Relaxed point defects in GeSi3Cd8O16 (C222)

Each is one defect in a periodic cell, named by the atoms that it adds and removes. Nearby atoms may have rearranged, and its site needn't be the most stable one. Unless it was free, the lattice is the bulk crystal's, which may come from another functional.

O in place of one Si atom (Cd24Ge3O49Si8, charge +3, atomic moments summing to 0.9 μB), loosely relaxed in r2SCAN:
84
Lattice="0 0 9.877 -9.0888 -5.9428 0 9.0888 -5.9428 0" pbc="T T T"
Ge -3.063 -5.931 0.013
Cd -1.426 -2.953 0.688
Cd 4.443 -2.978 0.707
Cd 1.448 -8.882 0.951
O 1.052 -10.951 1.061
O 1.984 -6.847 1.138
O 4.012 -5.071 1.128
O -2.084 -4.981 1.135
O -0.966 -0.873 1.144
O -4.009 -6.882 1.163
O 0.617 -3.861 1.429
O -5.457 -3.826 1.421
O 2.404 -2.05 1.417
O -2.471 -9.789 1.489
O -0.649 -7.992 1.499
O 5.496 -8.004 1.459
Cd -6.034 -5.935 1.874
Cd -0.04 -5.905 1.886
Cd 6.064 -5.928 1.89
Si -1.553 -8.904 2.521
Si -4.519 -2.965 2.462
Si 1.523 -2.959 2.456
Cd -3.02 -5.96 3.168
Cd 9.056 -5.953 3.154
Cd 3.061 -5.931 3.173
O -3.542 -3.848 3.449
O -0.588 -9.78 3.53
O 3.634 -8.064 3.524
O 2.472 -3.824 3.479
O 0.585 -2.097 3.492
O -2.497 -8.057 3.562
O 1.02 -6.877 4.001
O 6.971 -6.871 3.959
O -5.142 -6.75 3.967
O -0.884 -5.131 3.971
O -7.059 -5.034 3.957
O 5.138 -5.033 3.951
Cd 1.509 -8.929 4.105
Cd -1.407 -3.008 4.237
Cd -4.597 -8.876 4.268
Si 6.054 -5.945 4.946
Si 0.053 -6.003 4.995
Si -6.091 -5.883 4.976
Cd -4.228 -3.019 5.438
Cd -1.683 -8.877 5.588
Cd 1.526 -2.973 5.555
O -0.883 -6.864 6.034
O -7.055 -6.755 5.981
O 5.059 -6.8 5.962
O 1.035 -5.136 5.99
O 7.043 -5.093 5.962
O -5.182 -4.975 6.009
O 3.573 -3.741 6.337
O -0.522 -2.208 6.341
O -3.636 -7.995 6.44
O -2.404 -3.908 6.422
O 0.48 -9.585 6.534
O 2.728 -8.278 6.472
Cd -3.028 -5.949 6.741
Cd 3.099 -5.813 6.728
Cd -0.072 -0.102 6.68
Si -1.454 -3.015 7.418
Si 4.505 -2.954 7.426
O 2.894 -8.896 7.547
O 0.844 -9.546 7.816
Cd -6.049 -6.02 7.995
Cd -0.014 -5.962 8.023
Cd 6.052 -5.962 8.024
O 5.383 -3.909 8.423
O -2.349 -2.071 8.418
O 0.443 -8.446 8.517
O -5.508 -8.074 8.497
O -0.553 -3.867 8.48
O -1.051 -10.967 8.721
O 4 -6.911 8.713
O 1.995 -5.116 8.707
O 1.016 -0.838 8.682
O -2.009 -6.833 8.773
O -4.157 -5.038 8.781
Cd 1.502 -2.98 9.212
Cd -1.779 -8.962 9.34
Cd -4.282 -2.917 9.34
Ge -0.01 -11.852 9.843
Ge 3.017 -5.984 9.868

O in place of one Si atom (Cd24Ge3O49Si8, charge +1, atomic moments summing to 0.9 μB), loosely relaxed in r2SCAN:
84
Lattice="0 0 9.877 -9.0888 -5.9428 0 9.0888 -5.9428 0" pbc="T T T"
Ge -3.062 -5.908 -0.001
Ge 3.024 -5.892 0.031
Cd -1.488 -2.946 0.649
Cd 4.46 -2.934 0.664
Cd 1.437 -8.833 0.892
O 1.009 -10.912 1.078
O -4.023 -6.853 1.144
O -2.082 -4.983 1.14
O 2.007 -6.797 1.166
O 4.008 -4.988 1.185
O -0.937 -0.899 1.156
O 5.463 -7.991 1.423
O -5.472 -3.813 1.387
O 0.581 -3.832 1.436
O 2.387 -2.054 1.4
O -2.407 -9.787 1.508
O -0.635 -7.956 1.533
Cd -6.07 -5.914 1.814
Cd -0.032 -5.882 1.899
Cd 6.068 -5.923 1.862
Si 4.549 -8.898 2.441
Si 1.505 -2.946 2.46
Si -1.511 -8.89 2.553
Cd -0.002 -11.858 3.159
Cd -3.051 -5.965 3.167
Cd 3.028 -5.947 3.201
O -3.565 -3.846 3.428
O 3.617 -8.062 3.5
O 2.441 -3.829 3.484
O 0.581 -2.078 3.503
O -0.546 -9.751 3.571
O -2.481 -8.048 3.578
O -5.195 -6.874 3.837
O 7.003 -6.848 3.922
O 5.122 -5.079 3.927
O -6.997 -5.03 3.928
O 1.004 -6.891 4.038
O -0.888 -5.115 3.956
Cd -1.434 -2.99 4.254
Cd 4.514 -2.998 4.285
Cd 1.571 -8.939 4.494
Si -6.059 -5.972 4.889
Si 6.063 -5.964 4.931
Si 0.038 -5.985 4.997
Cd -4.326 -3.056 5.479
Cd -1.625 -8.889 5.637
Cd 1.538 -2.995 5.587
O -7.04 -6.783 5.928
O -5.024 -5.168 5.868
O 7.023 -5.088 5.937
O -0.919 -6.83 6.027
O 5.122 -6.835 5.951
O 1.002 -5.121 6.003
O -3.652 -8.059 6.394
O -2.393 -3.894 6.38
O 3.572 -3.866 6.38
O -0.523 -2.158 6.367
O 2.824 -8.324 6.492
O 0.421 -9.644 6.556
Cd -3.008 -5.977 6.726
Cd 9.038 -5.973 6.69
Cd 3.046 -6.006 6.76
Si -1.468 -3.009 7.405
Si 4.483 -2.979 7.415
O 3.015 -9.148 7.604
O 0.894 -9.528 7.894
Cd -6.053 -5.885 7.901
Cd 0.021 -6.017 8.043
Cd 6.035 -5.948 7.991
O -5.532 -8.015 8.417
O -2.389 -2.103 8.414
O -0.562 -3.878 8.455
O 5.38 -3.855 8.469
O 0.398 -8.374 8.578
O 1.048 -0.781 8.687
O -1.128 -11.031 8.752
O -2.026 -6.819 8.759
O 4.053 -6.768 8.772
O 1.974 -5.059 8.752
O -4.132 -5.024 8.756
Cd 4.66 -8.823 9.244
Cd 1.483 -2.929 9.184
Cd -1.716 -8.963 9.327
Ge -0.017 -11.841 9.849

O in place of one Si atom (Cd24Ge3O49Si8, charge -1, atomic moments summing to 0.9 μB), loosely relaxed in r2SCAN:
84
Lattice="0 0 9.877 -9.0888 -5.9428 0 9.0888 -5.9428 0" pbc="T T T"
Ge -2.987 -5.967 0.031
Ge 3.003 -6.021 0.03
Cd 4.501 -3.008 0.683
Cd -1.516 -2.907 0.661
Cd 1.492 -9.001 1.053
O -7.917 -5.209 1.088
O -1.028 -0.852 1.124
O -1.122 -7.574 1.222
O -3.967 -6.902 1.175
O 1.952 -6.878 1.169
O 3.985 -5.086 1.168
O -2.116 -4.923 1.156
O -2.453 -9.758 1.416
O -5.38 -3.854 1.44
O 2.469 -2.104 1.435
O 5.489 -7.981 1.496
O 0.575 -3.782 1.455
Cd -5.947 -5.975 1.86
Cd 6.095 -5.9 1.915
Cd -0.008 -5.837 1.888
Si -1.51 -8.736 2.295
Si 4.571 -8.893 2.503
Si 1.502 -2.9 2.49
O -0.109 -9.428 2.74
Cd -2.975 -5.954 3.195
Cd 2.978 -5.932 3.184
Cd 0.102 -11.626 3.387
O 3.567 -8.037 3.461
O 2.415 -3.793 3.527
O 0.565 -1.992 3.477
O -2.346 -8.164 3.587
O -3.574 -3.793 3.553
O -6.73 -5.064 3.842
O 0.91 -6.742 3.904
O 5.023 -5.123 3.929
O -4.946 -6.876 3.99
O 7.081 -6.652 4.01
O -0.993 -5.021 3.987
Cd -1.515 -2.865 4.301
Cd 1.547 -8.89 4.429
Cd 4.577 -3.029 4.361
Si -5.953 -5.983 4.934
Si -0.015 -5.91 4.96
Si 5.992 -5.917 4.996
O 0.142 -10.307 5.329
Cd -1.505 -8.925 5.602
Cd -4.56 -3.039 5.624
Cd 1.513 -2.97 5.585
O -6.939 -6.857 5.903
O 5.146 -6.924 5.954
O -0.908 -6.827 5.991
O -5.077 -5.136 6.035
O 0.92 -5.041 5.983
O 6.667 -4.935 6.092
O 2.56 -8.062 6.227
O -3.616 -8.086 6.448
O -2.456 -3.869 6.416
O 3.59 -3.906 6.425
O -0.581 -2.125 6.388
Cd -3.03 -5.967 6.737
Cd 3.023 -6.024 6.709
Cd 9.07 -5.939 6.708
Si -1.504 -3.004 7.424
Si 4.518 -3.021 7.447
O 1.398 -9.095 7.859
Cd -6.1 -5.965 8.007
Cd 0.043 -6.012 8.011
Cd 6.048 -5.972 8.05
O -5.513 -8.073 8.457
O -0.583 -3.887 8.453
O 5.408 -3.885 8.527
O -2.416 -2.11 8.462
O -0.952 -10.964 8.718
O 2.351 -9.744 8.679
O 0.638 -8.237 8.713
O -2.015 -6.8 8.664
O 0.964 -0.953 8.67
O 4.025 -6.905 8.769
O -4.1 -5.098 8.806
O 1.997 -5.113 8.762
Cd -1.618 -8.932 9.178
Cd 1.503 -3.013 9.225
Cd -4.499 -2.998 9.287
Ge -9.057 -5.962 9.868

O in place of one Ge atom (Cd24Ge2O49Si9, charge -2), loosely relaxed in r2SCAN:
84
Lattice="0 0 9.877 -9.0888 -5.9428 0 9.0888 -5.9428 0" pbc="T T T"
Ge 2.988 -5.974 0.01
Ge -2.993 -5.916 0.006
O -0.49 -11.489 0.128
Cd -1.386 -2.811 0.505
Cd -4.549 -8.889 0.631
Cd 1.512 -9.028 0.727
O 7.838 -6.529 0.851
O 1.992 -6.909 1.13
O -1.998 -4.916 1.08
O -3.943 -6.817 1.195
O 3.952 -5.04 1.164
O 1.26 -10.94 1.447
O -5.234 -3.845 1.394
O 0.625 -3.843 1.378
O -2.537 -9.681 1.49
O -0.662 -7.973 1.464
O 5.612 -7.967 1.467
O 2.553 -2.162 1.46
Cd -5.996 -5.947 1.835
Cd -0.013 -5.907 1.819
Cd 5.988 -5.833 1.901
Si 1.531 -2.966 2.435
Si -1.571 -8.837 2.513
Si -4.424 -2.922 2.452
Cd 0.059 -11.802 3.004
Cd -3.011 -5.879 3.162
Cd 3.01 -5.935 3.177
O 3.661 -8.02 3.447
O 0.524 -2.061 3.357
O -0.644 -9.731 3.529
O -3.523 -3.774 3.535
O 2.388 -3.837 3.543
O -2.477 -7.973 3.565
O -5.075 -6.765 3.922
O 0.958 -6.832 3.916
O 7.016 -6.748 3.883
O -0.894 -5.058 3.9
O 5.096 -5.025 3.982
O -6.947 -4.982 4.054
Cd -1.475 -2.922 4.218
Cd -4.564 -8.866 4.318
Cd 1.512 -8.912 4.265
Si 0.012 -5.954 4.927
Si 6.071 -5.94 4.945
Si -6.036 -5.942 4.974
Cd -1.464 -8.972 5.617
Cd -4.557 -3.028 5.574
Cd 1.483 -2.985 5.624
O -6.962 -6.908 5.876
O 5.105 -6.861 5.907
O -0.927 -6.834 5.937
O 0.964 -5.094 5.944
O -5.1 -5.115 6.035
O 6.996 -5.114 6.003
O -2.492 -3.945 6.298
O -0.653 -2.184 6.282
O -3.522 -8.155 6.37
O 2.417 -8.055 6.362
O 3.587 -3.837 6.425
O 0.551 -9.827 6.453
Cd -3.072 -6.025 6.746
Cd 3.033 -5.957 6.713
Cd 0.029 -0.097 6.895
Si -1.565 -3.072 7.319
Si 1.514 -8.932 7.43
Si 4.599 -3.018 7.429
Cd 6.009 -6.052 8.016
Cd -0.012 -5.996 8.01
Cd -6.16 -5.97 8.145
O -2.508 -2.205 8.347
O 2.49 -9.75 8.446
O -0.657 -3.94 8.363
O 0.589 -8.057 8.467
O -5.261 -7.992 8.478
O 5.45 -3.965 8.451
O 1.083 -1.063 8.507
O -1.171 -11.086 8.732
O 3.987 -6.888 8.748
O -4.021 -5.086 8.713
O 2.009 -5.049 8.741
O -2.022 -6.904 8.771
Cd 1.54 -2.949 9.14
Cd -4.539 -3.019 9.237
Cd -1.501 -8.983 9.285

O in place of one Ge atom (Cd24Ge2O49Si9, charge -1, atomic moments summing to 0.9 μB), loosely relaxed in r2SCAN:
84
Lattice="0 0 9.877 -9.0888 -5.9428 0 9.0888 -5.9428 0" pbc="T T T"
Ge 2.992 -5.942 0.003
Cd -4.549 -8.886 0.639
Cd -1.467 -2.907 0.552
Cd 1.516 -8.965 0.717
O 7.936 -6.636 0.922
O 2.004 -6.865 1.139
O -2.029 -4.977 1.112
O 3.984 -5.017 1.142
O -4.009 -6.822 1.163
O 1.128 -10.887 1.424
O -5.288 -3.842 1.398
O 0.576 -3.819 1.389
O 2.485 -2.126 1.415
O -2.477 -9.72 1.488
O -0.647 -7.969 1.483
O 5.58 -7.969 1.467
Cd -6.071 -5.925 1.801
Cd -0.009 -5.901 1.851
Cd 6 -5.848 1.889
Si 1.507 -2.946 2.429
Si -1.554 -8.841 2.527
Si -4.458 -2.926 2.458
Cd 0.032 -11.796 3.078
Cd -3.039 -5.888 3.149
Cd 3.019 -5.925 3.174
O 0.531 -2.052 3.394
O -2.499 -7.98 3.546
O 3.637 -8.022 3.455
O -3.544 -3.778 3.528
O 2.402 -3.822 3.502
O -0.631 -9.708 3.572
O -5.109 -6.774 3.881
O 0.965 -6.81 3.928
O 7.022 -6.753 3.878
O -0.91 -5.054 3.918
O -6.977 -4.991 4.015
O 5.108 -5.03 3.97
Cd -1.487 -2.929 4.245
Cd -4.562 -8.868 4.303
Cd 1.51 -8.895 4.289
Si -6.047 -5.944 4.939
Si 0.012 -5.94 4.938
Si 6.074 -5.941 4.941
Cd -1.487 -8.951 5.631
Cd -4.558 -3.019 5.574
Cd 1.506 -2.989 5.586
O -6.971 -6.898 5.869
O 5.116 -6.861 5.909
O -0.915 -6.827 5.953
O -5.106 -5.113 5.995
O 0.96 -5.073 5.955
O 7.013 -5.121 6.003
O -2.487 -3.907 6.321
O -0.631 -2.167 6.308
O -3.544 -8.108 6.353
O 2.415 -8.064 6.376
O 3.639 -3.87 6.413
O 0.536 -9.825 6.475
Cd -3.036 -5.997 6.721
Cd 3.023 -5.962 6.706
Cd 0.033 -0.08 6.8
Si -1.554 -3.042 7.346
Si -4.463 -8.962 7.416
Si 1.511 -8.936 7.446
Cd -0.009 -5.981 8.027
Cd 6.005 -6.036 7.997
Cd -6.069 -5.962 8.073
O -0.645 -3.911 8.393
O 5.565 -3.916 8.42
O -2.489 -2.172 8.383
O 2.484 -9.763 8.461
O 0.586 -8.059 8.485
O -5.304 -8.048 8.47
O 1.124 -0.994 8.46
O 3.987 -6.866 8.743
O -4.003 -5.067 8.702
O 2.008 -5.019 8.739
O -2.024 -6.91 8.765
O 7.96 -5.234 8.904
Cd -4.551 -3.003 9.231
Cd 1.516 -2.919 9.163
Cd -1.463 -8.98 9.322
Ge -3.012 -5.944 9.875
O 8.753 -5.934 9.875

O in place of one Ge atom (Cd24Ge2O49Si9, charge +1, atomic moments summing to 0.8 μB), loosely relaxed in r2SCAN:
84
Lattice="0 0 9.877 -9.0888 -5.9428 0 9.0888 -5.9428 0" pbc="T T T"
Cd 1.503 -8.942 0.635
Cd -1.506 -2.941 0.635
Cd 4.542 -2.97 0.656
O -4.001 -6.862 1.122
O 2.026 -6.883 1.146
O -2.03 -5.002 1.146
O 3.994 -5.021 1.121
O 1.112 -10.96 1.32
O -1.111 -0.924 1.317
O -2.422 -9.782 1.398
O -0.603 -8.023 1.447
O 5.435 -8.015 1.44
O -5.436 -3.871 1.438
O 0.598 -3.863 1.447
O 2.418 -2.102 1.398
Cd -6.005 -5.975 1.852
Cd -0.002 -5.943 1.869
Cd 6.002 -5.909 1.852
Si -1.525 -8.912 2.471
Si -4.546 -2.971 2.482
Si 1.52 -2.971 2.47
Cd 9.086 -5.942 3.103
Cd 3.009 -5.954 3.167
Cd -3.014 -5.931 3.167
O -0.596 -9.78 3.509
O -2.481 -8.052 3.495
O 3.588 -8.059 3.511
O -3.592 -3.826 3.512
O 2.475 -3.832 3.495
O 0.59 -2.104 3.507
O -5.119 -6.82 3.897
O 0.942 -6.817 3.932
O -0.945 -5.07 3.93
O 5.115 -5.063 3.897
O 7.015 -6.813 3.953
O -7.021 -5.072 3.955
Cd 1.505 -8.912 4.287
Cd -1.51 -2.974 4.284
Cd 4.542 -2.971 4.3
Si -6.042 -5.947 4.929
Si -0.002 -5.943 4.943
Si 6.037 -5.938 4.927
Cd -1.552 -8.893 5.57
Cd 4.542 -8.914 5.584
Cd 1.548 -2.994 5.57
O 5.084 -6.812 5.934
O -5.089 -5.073 5.935
O -6.962 -6.831 5.97
O -0.94 -6.818 5.963
O 0.936 -5.069 5.962
O 6.958 -5.056 5.969
O 0.52 -9.777 6.365
O 2.438 -8.084 6.402
O -3.639 -8.011 6.392
O 3.633 -3.874 6.394
O -2.441 -3.804 6.398
O -0.525 -2.11 6.364
Cd -0.002 -0.001 6.399
Cd 2.987 -5.969 6.694
Cd -2.992 -5.917 6.695
Si 1.483 -8.954 7.41
Si 4.543 -2.971 7.413
Si -1.488 -2.933 7.409
Cd 5.979 -5.957 7.975
Cd -5.983 -5.928 7.977
Cd -0.003 -5.943 8.027
O 2.382 -9.862 8.441
O -5.526 -8.055 8.439
O 5.524 -3.83 8.438
O -2.39 -2.024 8.437
O 0.555 -8.085 8.457
O -0.561 -3.801 8.457
O -0.811 -11.121 8.659
O 4.001 -6.875 8.731
O -2.017 -6.835 8.726
O -4.006 -5.009 8.731
O 2.011 -5.05 8.725
O 0.807 -0.763 8.659
Cd -1.497 -8.908 9.287
Cd 4.543 -8.913 9.257
Cd 1.493 -2.977 9.288
O 9.087 -5.941 9.443
Ge 3.001 -5.962 9.875
Ge -3.007 -5.922 9.875

Cd in place of one O atom (Cd25Ge3O47Si9, charge +2), loosely relaxed in r2SCAN:
84
Lattice="0 0 9.877 -9.0888 -5.9428 0 9.0888 -5.9428 0" pbc="T T T"
Ge -2.934 -5.923 -0.001
Ge -0.013 -11.713 0.057
Cd 1.328 -8.563 0.298
Cd 4.565 -3.031 0.56
Cd -1.505 -2.883 0.676
O -3.705 -7.045 1.148
O 1.999 -6.745 1.151
O -2.019 -4.969 1.162
O 4.024 -5.019 1.157
O -1.002 -0.783 1.217
O -2.404 -9.852 1.347
O 5.376 -8.154 1.409
O -0.64 -7.977 1.362
O 0.596 -3.755 1.416
O 2.426 -1.999 1.467
O -5.609 -3.968 1.552
Cd 5.972 -6.001 1.796
Cd -0.002 -5.852 1.836
Cd -5.543 -6.17 1.885
Cd 1.319 -10.613 1.958
Si -1.507 -8.952 2.367
Si -4.591 -3.049 2.516
Si 1.498 -2.904 2.485
Cd -2.874 -6.022 3.249
Cd 3 -5.923 3.176
O -0.419 -9.861 3.251
O -2.397 -8.187 3.51
O 3.603 -8.059 3.523
O -3.673 -3.958 3.52
O 2.442 -3.789 3.49
O 0.525 -2.098 3.546
Cd 8.671 -6.121 3.575
O 6.696 -7.046 3.893
O 0.944 -6.809 3.887
O -0.911 -5.063 3.884
O 5.06 -5.089 3.892
O -5.06 -6.796 3.997
O -7.009 -5.043 3.963
Cd 4.519 -2.997 4.287
Cd 1.559 -8.833 4.375
Cd -1.591 -3.078 4.361
Si 0.001 -5.957 4.913
Si 5.957 -5.988 4.912
Si -6.06 -5.929 4.977
Cd -1.549 -8.924 5.59
Cd 4.552 -8.891 5.616
Cd 1.48 -2.964 5.586
O 7.126 -5.145 5.694
O -0.99 -6.82 5.876
O 0.921 -5.073 5.936
O -7.019 -6.814 5.96
O 5.062 -6.746 6.041
O -5.16 -5.041 6.015
O 0.558 -9.783 6.303
O 3.546 -3.798 6.336
O -3.605 -8.058 6.372
O 2.484 -8.044 6.354
O -2.498 -3.836 6.432
O -0.621 -2.089 6.376
Cd -3.076 -5.946 6.713
Cd 2.993 -5.909 6.724
Cd -9.075 -5.947 6.787
Si 1.482 -8.896 7.321
Si 4.496 -2.962 7.372
Si -1.542 -2.943 7.436
Cd 6.029 -5.967 8.03
Cd -6.088 -5.92 8.049
Cd -0.013 -5.838 7.951
O 0.501 -7.954 8.239
O -5.462 -8.02 8.448
O 5.414 -3.896 8.369
O 2.331 -9.742 8.453
O -0.606 -3.798 8.469
O -2.464 -2.074 8.477
O -1.041 -10.946 8.69
O -1.999 -6.78 8.655
O 2.036 -4.955 8.718
O 3.959 -6.864 8.755
O 0.982 -0.81 8.821
O -4.111 -5.066 8.873
Cd -1.638 -8.886 9.102
Cd 4.525 -8.915 9.236
Cd 1.48 -2.896 9.239
Ge 3.015 -5.87 9.864

Cd in place of one O atom (Cd25Ge3O47Si9, charge +4), relaxed in r2SCAN:
84
Lattice="0 0 9.877 -9.0888 -5.9428 0 9.0888 -5.9428 0" pbc="T T T"
Ge -2.95 -6.075 0.047
Ge 2.857 -6.076 0.042
Ge -9.063 -5.94 0.034
Cd 1.049 -8.946 0.43
Cd 4.456 -3.099 0.649
Cd -1.401 -3.007 0.71
O 4.042 -5.254 1.045
O -1.017 -0.888 1.128
O 1.019 -10.974 1.212
O -3.981 -6.992 1.153
O 1.886 -6.994 1.195
O -2.063 -5.058 1.186
O -0.822 -7.946 1.341
O -2.495 -9.865 1.358
O 5.545 -8.149 1.426
O 2.437 -2.126 1.433
O 0.605 -3.892 1.461
Cd -5.992 -5.998 1.707
O -5.561 -3.846 1.839
Cd 6.069 -6.01 1.884
Cd -0.05 -5.94 1.922
Si -1.659 -8.898 2.388
Si 1.489 -2.959 2.474
Si -4.405 -2.951 2.597
Cd 1.805 -8.884 3.081
Cd -3.101 -5.929 3.18
Cd 3.15 -5.852 3.199
Cd 9.004 -5.904 3.228
O -0.575 -9.643 3.39
O -2.675 -8.085 3.408
O 2.425 -3.825 3.516
O 0.546 -2.082 3.495
O 3.867 -7.87 3.581
O -3.465 -3.818 3.61
O 1.136 -6.91 3.917
O 6.96 -6.862 3.912
O -5.423 -6.524 3.886
O -0.973 -5.29 4.02
O 5.236 -4.89 4.013
Cd -4.79 -8.719 4.196
Cd -1.428 -3.06 4.305
O 1.699 -10.653 4.538
Si 0.087 -6.14 4.917
Si 6.132 -5.898 4.937
Si -6.215 -5.763 5.104
Cd -2.049 -8.94 5.381
Cd 1.429 -2.991 5.596
Cd -4.386 -2.935 5.611
Cd 0.795 -8.97 5.688
O -0.646 -7.288 5.866
O 7.264 -5.099 5.889
O 5.169 -6.671 6.03
O 0.912 -5.194 5.972
O -7.059 -6.796 6.063
O -5.172 -4.995 6.089
O 3.476 -3.718 6.297
O 2.696 -8.116 6.412
O -3.752 -7.944 6.371
O -2.453 -3.91 6.442
O -0.58 -2.203 6.373
Cd 3.065 -5.825 6.504
Cd -3.149 -5.906 6.798
Cd 0.034 -0.15 6.777
Si -1.52 -3.014 7.444
Si 4.438 -2.956 7.376
Si 2.405 -8.336 7.99
Cd 6.167 -5.952 7.983
Cd -0.014 -5.924 8
Cd -6.051 -5.958 8.129
O 0.847 -7.965 8.282
O 5.398 -3.957 8.266
O -2.446 -2.062 8.423
O -5.476 -8.085 8.518
O -0.613 -3.86 8.513
O -0.832 -10.894 8.678
O 2.661 -9.759 8.684
O 3.529 -7.3 8.732
O -1.965 -6.897 8.682
O 2.079 -5.083 8.696
O -4.014 -5.169 8.836
O 1.024 -0.92 8.788
Cd -1.755 -8.984 9.147
Cd 1.516 -3.013 9.227
Cd -4.262 -3.134 9.439

Cd in place of one O atom (Cd25Ge3O47Si9, charge +3, atomic moments summing to 0.7 μB), loosely relaxed in r2SCAN:
84
Lattice="0 0 9.877 -9.0888 -5.9428 0 9.0888 -5.9428 0" pbc="T T T"
Ge -2.957 -6.051 0.038
Ge 2.879 -6.003 0.001
Ge -9.076 -5.941 0.014
Cd 1.301 -8.948 0.639
Cd 4.505 -3.058 0.597
Cd -1.404 -3.01 0.709
O 4.091 -5.194 0.978
O -3.99 -6.958 1.148
O -1.029 -0.906 1.108
O 1.004 -11.013 1.209
O 1.949 -6.884 1.209
O -2.062 -5.051 1.189
O -2.464 -9.855 1.336
O 5.485 -8.141 1.437
O -0.732 -7.981 1.365
O 0.614 -3.902 1.432
O 2.426 -2.115 1.41
Cd -6.012 -5.988 1.744
O -5.661 -3.812 1.825
Cd 6.071 -6.001 1.851
Cd -0.054 -5.943 1.926
Si -1.62 -8.918 2.381
Si 1.492 -2.967 2.45
Si -4.488 -2.951 2.591
Cd 3.114 -5.861 3.119
Cd -3.102 -5.944 3.188
Cd 9.007 -5.936 3.227
O -0.587 -9.7 3.4
Cd 1.713 -8.874 3.428
O -2.64 -8.1 3.394
O 2.441 -3.82 3.486
O 0.526 -2.119 3.473
O 3.797 -7.883 3.601
O -3.542 -3.833 3.589
O 6.929 -6.895 3.894
O 1.084 -6.826 3.866
O -5.344 -6.598 3.873
O 5.174 -4.966 3.934
O -1.023 -5.279 4.057
Cd -4.737 -8.781 4.186
Cd -1.476 -3.067 4.304
O -7.348 -4.856 4.448
Si 0.066 -6.127 4.937
Si 6.064 -5.941 4.9
Si -6.175 -5.847 5.071
Cd -1.963 -8.934 5.38
Cd -4.459 -2.961 5.616
Cd 1.442 -3.001 5.567
O -0.632 -7.239 5.931
O 7.134 -5.123 5.876
O -6.996 -6.876 6.047
O 5.101 -6.718 5.995
O 0.915 -5.159 5.958
Cd 0.666 -9.272 6.126
O -5.166 -5.033 6.063
O -3.714 -7.939 6.337
O 3.528 -3.73 6.282
O 2.589 -8.122 6.431
O -2.476 -3.873 6.436
O -0.581 -2.175 6.365
Cd 3.045 -5.828 6.459
Cd 0.054 -0.11 6.714
Cd -3.106 -5.908 6.778
Si -1.527 -2.981 7.431
Si 4.476 -2.938 7.355
Cd 6.16 -5.907 7.933
Si 2.395 -8.292 8.035
Cd -0.008 -5.912 7.995
Cd -6.056 -5.93 8.102
O 5.437 -3.903 8.278
O -2.45 -2.025 8.409
O -5.455 -8.054 8.481
O 0.875 -7.917 8.465
O -0.634 -3.842 8.5
O -0.867 -10.915 8.675
O 2.71 -9.719 8.702
O 3.55 -7.244 8.705
O -1.96 -6.882 8.696
O 2.082 -5.032 8.653
O -4 -5.144 8.811
O 1.024 -0.905 8.762
Cd -1.615 -8.954 9.162
Cd 1.526 -2.978 9.203
Cd -4.235 -3.098 9.411

Cd in place of one Si atom (Cd25Ge3O48Si8, charge -2), relaxed in r2SCAN:
84
Lattice="0 0 9.877 -9.0888 -5.9428 0 9.0888 -5.9428 0" pbc="T T T"
Ge -9.087 -5.942 0.01
Ge 3.027 -5.947 0.009
Cd -4.54 -8.911 0.621
Cd -1.52 -2.979 0.62
Cd 1.517 -8.917 0.718
O -4.037 -6.844 1.132
O -2.023 -5.046 1.13
O 4.036 -5.024 1.137
O -1.008 -0.922 1.137
O 0.952 -11 1.212
O 2.078 -6.833 1.211
O -2.487 -9.787 1.418
O 5.515 -8.046 1.415
O 0.601 -3.856 1.435
O 2.428 -2.093 1.435
O -0.712 -7.952 1.504
O -5.347 -3.941 1.5
Cd -6.074 -5.949 1.838
Cd 0.014 -5.943 1.836
Cd 6.058 -5.945 1.865
Si -1.585 -8.907 2.471
Si -4.476 -2.985 2.467
Si 1.515 -2.975 2.47
Cd 0.022 -11.867 3.209
Cd 3.007 -5.968 3.21
Cd -3.03 -5.945 3.154
O -0.622 -9.8 3.414
O 3.648 -8.036 3.409
O -2.534 -8.082 3.528
O -3.526 -3.808 3.525
O 2.457 -3.837 3.497
O 0.571 -2.112 3.497
O -5.087 -6.843 3.925
O 0.889 -6.784 3.879
O 7.041 -6.773 3.93
O -6.95 -5.104 3.88
O 5.075 -5.117 3.932
O -0.975 -5.047 3.925
Cd 1.513 -8.916 4.249
Cd 4.539 -3.002 4.313
Cd -1.51 -2.945 4.312
Si -6.04 -5.966 4.929
Si -0.02 -5.922 4.929
Si 6.06 -5.945 4.952
Cd -1.507 -8.91 5.561
Cd -4.553 -2.977 5.557
Cd 1.513 -2.971 5.589
O 0.4 -9.945 5.939
O 2.634 -7.876 5.929
O -6.964 -6.854 5.944
O 0.906 -5.032 5.942
O 5.235 -6.884 5.983
O -0.95 -6.796 5.954
O -5.107 -5.091 5.951
O 6.887 -5.006 5.981
O -3.615 -8.059 6.361
O -2.443 -3.828 6.361
O 3.592 -3.841 6.389
O -0.564 -2.099 6.389
Cd -3.03 -5.943 6.7
Cd 3.051 -5.946 6.673
Cd 9.07 -5.936 6.675
Si -4.539 -8.915 7.405
Cd 1.516 -8.901 7.414
Si -1.52 -2.97 7.404
Cd 6.059 -5.944 8.01
Cd -0.022 -5.958 8.052
Cd -6.041 -5.928 8.051
O -5.455 -8.017 8.429
O -0.604 -3.868 8.428
O 5.441 -3.864 8.447
O -2.412 -2.08 8.447
O -0.99 -10.979 8.733
O -2.15 -6.908 8.681
O 4.019 -6.851 8.732
O -3.91 -4.981 8.68
O 2.059 -5.008 8.739
O 0.969 -0.938 8.74
O 2.581 -9.983 8.904
O 0.446 -7.844 8.913
Cd 1.515 -2.973 9.225
Cd -1.483 -8.902 9.258
Cd 4.512 -8.93 9.254
Ge -3.031 -5.945 9.858
